Relaxed surfaces of Li6Si3ZnCd2Se12 (I-4)

Miller indices refer to the conventional cell with roughly a = 5.8 Å, c = 33.0 Å. A slab's termination, or an adsorbate's site, needn't be the most stable one. Unless it was free, the lattice is the bulk crystal's, which may come from another functional.

A (116) slab (8 Cd, 24 Li, 48 Se, 12 Si and 4 Zn atoms), relaxed in r2SCAN+rVV10 with the first 33 atoms held:
96
Lattice="8.2991 0 0 0 20.5069 0 0 0 27.4723" pbc="T T F"
Zn 2.075 5.216 11.346
Li 6.224 5.216 11.346
Cd 2.075 12.04 11.338
Li 0 15.469 11.346
Si 4.15 15.469 11.346
Li 0 1.9 11.425
Si 4.15 1.88 11.41
Cd 2.075 18.898 11.355
Li 6.224 18.964 11.405
Se 4.098 8.408 13.554
Se 4.042 15.337 13.618
Se 4.17 1.757 13.687
Se 1.885 5.024 13.785
Se 6.414 4.999 13.817
Se 0.052 8.185 13.846
Se 6.414 12.003 13.785
Se 0.108 15.107 13.919
Se 6.408 18.895 13.898
Se 8.279 1.526 13.989
Se 1.885 11.873 13.956
Se 1.891 18.832 13.98
Li 2.075 2.697 14.644
Zn 6.224 2.697 14.644
Si 0 6.032 14.581
Li 4.15 6.012 14.566
Li 2.075 9.455 14.585
Cd 6.224 9.521 14.635
Si 0 12.95 14.644
Li 4.15 12.95 14.644
Li 2.075 16.445 14.703
Cd 6.224 16.379 14.653
Si 0 19.868 14.707
Li 4.15 19.888 14.722
Se 1.867 3.62 7.107
Se 6.48 10.195 7.141
Se 1.949 10.335 7.054
Se 0.034 13.322 7.141
Se 1.867 17.134 7.103
Se 6.42 17.287 7.09
Se 6.408 3.673 7.203
Se 8.287 6.687 7.242
Se 0.17 20.261 7.189
Li 1.892 8.062 8.002
Si 0.097 11.188 7.966
Li 1.854 14.82 7.958
Si 0.071 18.123 7.999
Li 1.893 1.34 8.079
Si 0.064 4.545 8.055
Li 4.172 10.813 8.115
Li 4.087 17.722 8.133
Cd 6.777 1.364 8.225
Li 4.071 4.178 8.202
Cd 6.729 15.011 8.215
Zn 6.781 8.158 8.305
Se 8.277 10.932 10.259
Se 8.203 17.887 10.294
Se 0.033 4.321 10.36
Se 2.338 7.507 10.435
Se 2.29 14.512 10.437
Se 2.289 0.898 10.531
Se 6.053 7.538 10.501
Se 4.251 10.735 10.64
Se 6.016 14.365 10.637
Se 6.024 0.821 10.656
Se 4.139 4.051 10.727
Se 4.27 17.622 10.66
Li 0.079 8.523 11.282
Si 4.168 8.57 11.29
Li 6.307 11.97 11.291
Se 8.274 5.892 16.873
Se 8.239 12.889 16.946
Se 6.029 2.248 16.987
Se 8.249 19.833 16.979
Se 2.208 2.512 17.082
Se 2.266 9.46 17.089
Se 4.358 12.501 17.126
Zn 2.17 0.135 17.188
Se 4.305 19.654 17.195
Se 4.356 5.425 17.325
Se 6.034 9.317 17.25
Se 5.947 16.343 17.323
Se 2.215 16.5 17.289
Cd 2.318 6.92 17.433
Cd 2.3 13.947 17.423
Li 8.173 3.401 17.558
Li 8.283 10.435 17.692
Li 8.189 17.463 17.776
Li 6.188 6.943 17.926
Si 4.228 3.163 18.035
Li 6.135 13.963 17.99
Si 4.153 10.384 18.152
Si 4.13 17.565 18.16
Li 4.517 20.483 19.708
Se 4.302 2.605 20.131
Se 4.105 10.37 20.267
Se 4.2 17.882 20.3

A (105) slab (6 Cd, 18 Li, 36 Se, 9 Si and 3 Zn atoms), relaxed in r2SCAN+rVV10 with the first 24 atoms held:
72
Lattice="5.8683 0 0 -2.9342 21.9272 0 0 0 27.1059" pbc="T T F"
Li 0 12.318 11.551
Li 0 8.313 11.894
Se 4.308 10.266 11.902
Se 4.611 6.148 11.997
Si 0 4.259 12.192
Se 4.459 2.471 12.274
Cd 0 0.266 12.546
Se 1.301 20.129 12.536
Li 2.934 18.127 12.833
Se 1.319 16.129 13.169
Li 2.934 14.241 13.282
Se 1.587 12.173 13.595
Si 2.934 10.336 13.715
Se 1.56 8.526 13.835
Cd 2.934 6.288 14.019
Se 1.257 4.263 14.091
Li 2.934 2.296 14.373
Li 0 20.169 14.671
Se 1.409 0.227 14.767
Se -1.301 18.041 14.855
Si 0 16.182 15.03
Se -1.319 14.326 15.172
Zn 0 12.278 15.463
Se 4.282 10.409 15.555
Se -1.822 14.438 7.37
Se -1.248 10.109 7.619
Li -0.245 12.549 7.693
Se 4.503 6.398 7.797
Se 4.013 2.154 7.852
Li -0.663 16.501 8.289
Si -0.38 8.235 8.377
Cd -0.354 3.901 8.643
Se 1.04 20.077 8.623
Li 5.413 0.25 8.66
Si 2.932 14.346 9.291
Se 1.585 16.187 9.322
Se 1.491 12.555 9.443
Li 2.572 18.459 9.461
Se 1.377 8.224 9.715
Cd 2.911 10.429 9.681
Li 2.98 6.117 9.985
Li 3.042 2.085 10.121
Se 1.458 4.16 10.435
Se 1.579 0.036 10.468
Si 0.023 20.143 10.603
Se -1.285 18.211 10.752
Se -1.613 14.297 11.16
Zn -0.019 16.164 11.202
Li -0.042 8.323 15.821
Se 4.659 2.235 16.294
Se 4.303 6.294 16.256
Li 0.065 4.403 16.369
Si -0.024 0.268 16.572
Se 1.542 20.405 16.631
Se 1.33 16.258 16.854
Li 2.96 14.393 17.232
Cd 3.161 18.288 17.15
Se 1.338 12.223 17.533
Se 1.625 8.233 17.771
Li 2.957 10.295 17.773
Cd 2.638 2.312 17.877
Si 2.943 6.335 18.109
Se 1.533 4.601 18.402
Se 1.107 0.353 18.532
Li -0.295 20.137 18.575
Li -0.206 16.381 18.849
Si -0.42 12.29 18.899
Zn -0.278 8.224 19.152
Se -1.438 14.102 19.424
Se -1.605 18.237 19.393
Se -1.246 10.419 19.738
Se 4.184 6.539 19.963

A (105) slab (6 Cd, 18 Li, 36 Se, 9 Si and 3 Zn atoms), relaxed in r2SCAN+rVV10 with the first 26 atoms held:
72
Lattice="5.8683 0 0 -2.9342 21.9272 0 0 0 27.1828" pbc="T T F"
Se 1.257 19.968 11.27
Li 2.934 18.001 11.551
Li 2.934 13.947 11.85
Se 1.409 15.932 11.946
Se 1.634 11.82 12.034
Si 2.934 9.96 12.209
Se 1.616 8.104 12.351
Zn 2.934 6.056 12.642
Se 1.347 4.187 12.733
Li 2.934 2.17 13.091
Se 1.374 0.118 13.442
Li 0 20.092 13.434
Se -1.257 17.927 13.537
Si 0 16.038 13.732
Se -1.409 14.25 13.814
Se 4.235 9.981 14.076
Cd 0 12.045 14.086
Li 0 7.978 14.373
Se 4.253 5.981 14.709
Li 0 4.093 14.822
Se 4.521 2.025 15.135
Si 0 0.188 15.255
Se 1.56 20.305 15.376
Se 1.257 16.042 15.632
Cd 2.934 18.067 15.559
Li 2.934 14.075 15.913
Se 1.095 19.816 7.385
Se 1.628 15.63 7.663
Li 2.69 17.947 7.736
Se 1.697 11.908 7.836
Li 2.766 21.531 7.79
Se 1.208 8.077 8.028
Si 2.594 13.796 8.415
Zn 2.583 9.672 8.796
Se 1.022 4.041 8.866
Li 2.502 6.132 8.939
Se 1.747 0.01 9.236
Li 2.707 2.391 9.399
Si 0.027 19.996 9.352
Se -1.468 18.239 9.478
Se -1.505 13.873 9.73
Cd -0.023 16.12 9.762
Li 0.081 11.745 9.963
Li 0.129 7.914 10.249
Se 4.316 9.89 10.391
Si 0.006 4.141 10.848
Se 4.476 5.958 10.753
Se 4.477 2.312 11.057
Cd 5.848 0.12 11.269
Se 1.683 7.932 16.322
Li 2.971 10.078 16.282
Se 1.402 12.014 16.308
Si 2.899 5.984 16.581
Se 1.598 4.145 16.707
Se 1.357 0.296 17.063
Zn 3.096 2.155 17.185
Li 0.091 20.405 17.547
Se -1.203 13.997 17.778
Se -1.481 18.125 17.812
Cd -0.33 8.065 17.902
Li 0.037 16.12 17.923
Si -0.007 12.032 18.131
Se 4.383 10.342 18.328
Li -0.396 3.866 18.512
Se 4.059 6.068 18.521
Li 5.68 0.386 19.028
Si 2.593 18.195 19.125
Se 3.992 2.058 19.315
Cd 2.668 13.923 19.35
Se 1.628 20.028 19.68
Se 1.665 16.349 19.899
Se 1.089 12.094 20.079

A (116) slab (12 Cd, 36 Li, 72 Se, 18 Si and 6 Zn atoms), relaxed in r2SCAN+rVV10 with the first 48 atoms held:
144
Lattice="8.2991 0 0 0 20.5069 0 0 0 34.0673" pbc="T T F"
Se 1.885 5.024 13.785
Se 6.414 4.999 13.817
Se 0.052 8.185 13.846
Se 6.414 12.003 13.785
Se 0.108 15.107 13.919
Se 6.408 18.895 13.898
Se 8.279 1.526 13.989
Se 1.885 11.873 13.956
Se 1.891 18.832 13.98
Li 2.075 2.697 14.644
Zn 6.224 2.697 14.644
Si 0 6.032 14.581
Li 4.15 6.012 14.566
Li 2.075 9.455 14.585
Cd 6.224 9.521 14.635
Si 0 12.95 14.644
Li 4.15 12.95 14.644
Li 2.075 16.445 14.703
Cd 6.224 16.379 14.653
Si 0 19.868 14.707
Li 4.15 19.888 14.722
Se 8.247 5.889 16.852
Se 8.191 12.818 16.915
Se 0.02 19.745 16.985
Se 2.264 2.48 17.115
Se 6.035 2.505 17.083
Se 4.201 5.666 17.143
Se 2.264 9.484 17.083
Se 4.257 12.588 17.217
Se 2.258 16.376 17.196
Se 6.035 9.354 17.254
Se 6.041 16.313 17.278
Se 4.129 19.514 17.286
Zn 2.075 0.178 17.942
Li 6.224 0.178 17.942
Li 0 3.493 17.863
Si 4.15 3.513 17.878
Li 6.224 6.936 17.883
Cd 2.075 7.002 17.933
Li 0 10.431 17.942
Si 4.15 10.431 17.942
Cd 2.075 13.86 17.95
Li 6.224 13.926 18
Si 4.15 17.349 18.005
Li 0 17.369 18.02
Se 4.098 3.37 20.149
Se 4.042 10.299 20.213
Se 4.17 17.226 20.282
Se 1.876 3.63 7.088
Se 6.466 10.196 7.142
Se 1.937 10.34 7.058
Se 0.024 13.328 7.13
Se 1.882 17.15 7.094
Se 6.422 17.285 7.078
Se 6.406 3.669 7.193
Se 8.278 6.695 7.241
Se 0.162 20.273 7.188
Li 1.851 14.827 7.94
Si 0.066 4.546 8.029
Li 1.882 8.069 8.009
Si 0.082 11.195 7.963
Si 0.074 18.127 7.975
Li 1.889 1.353 8.072
Li 4.158 10.81 8.129
Cd 6.77 1.369 8.242
Li 4.074 4.187 8.208
Cd 6.727 15.012 8.223
Li 4.099 17.721 8.156
Zn 6.769 8.162 8.315
Se 0.047 4.302 10.333
Se 8.248 10.95 10.254
Se 8.206 17.877 10.27
Se 2.326 7.515 10.443
Se 2.296 14.526 10.423
Se 2.29 0.914 10.535
Se 6.045 7.53 10.51
Se 6.023 14.395 10.649
Se 6.032 0.831 10.677
Se 4.144 4.065 10.741
Se 4.227 10.733 10.654
Se 4.263 17.651 10.69
Zn 2.052 5.224 11.337
Li 6.281 5.189 11.335
Li 0.065 8.547 11.285
Si 4.161 8.568 11.305
Li 6.276 11.99 11.295
Cd 2.04 12.059 11.333
Cd 2.037 18.914 11.347
Li 0.033 1.929 11.433
Si 4.149 1.896 11.412
Li 0.036 15.496 11.358
Si 4.144 15.488 11.354
Li 6.279 18.951 11.396
Se 4.095 8.382 13.57
Se 4.038 15.32 13.621
Se 4.169 1.742 13.687
Se 1.917 0.018 20.401
Se 6.472 6.884 20.365
Se 6.445 20.438 20.415
Se 0.054 3.146 20.454
Se 0.069 10.082 20.548
Se 6.449 13.724 20.458
Se 8.263 16.939 20.502
Se 1.869 6.831 20.556
Se 1.903 13.78 20.577
Li 4.193 7.868 20.977
Li 2.043 18.154 21.13
Si 0.005 0.993 21.168
Li 2.083 4.422 21.226
Si 8.289 7.923 21.234
Li 4.246 14.82 21.153
Li 4.235 0.911 21.268
Cd 6.214 4.424 21.321
Si 8.278 14.792 21.276
Zn 6.242 18.118 21.258
Li 2.07 11.418 21.386
Cd 6.181 11.281 21.46
Se 8.281 0.862 23.468
Se 4.382 7.485 23.468
Se 8.231 7.87 23.542
Se 8.25 14.804 23.546
Se 6.052 17.72 23.605
Se 2.224 17.978 23.58
Se 2.279 4.447 23.742
Se 4.321 14.589 23.692
Zn 2.192 15.595 23.69
Se 4.362 0.403 23.93
Se 6.034 4.307 23.935
Se 2.199 11.444 23.943
Cd 2.32 1.899 24.006
Cd 2.322 8.88 23.959
Se 5.939 11.291 24.087
Li 8.213 18.875 24.144
Li 8.297 5.439 24.303
Li 8.196 12.45 24.426
Li 6.207 1.906 24.519
Si 4.212 18.632 24.592
Si 4.164 5.502 24.698
Li 6.067 8.843 24.651
Si 4.089 12.568 24.779
Li 4.485 15.498 26.214
Se 4.222 18.088 26.69
Se 4.102 5.813 26.794
Se 4.075 12.988 26.902
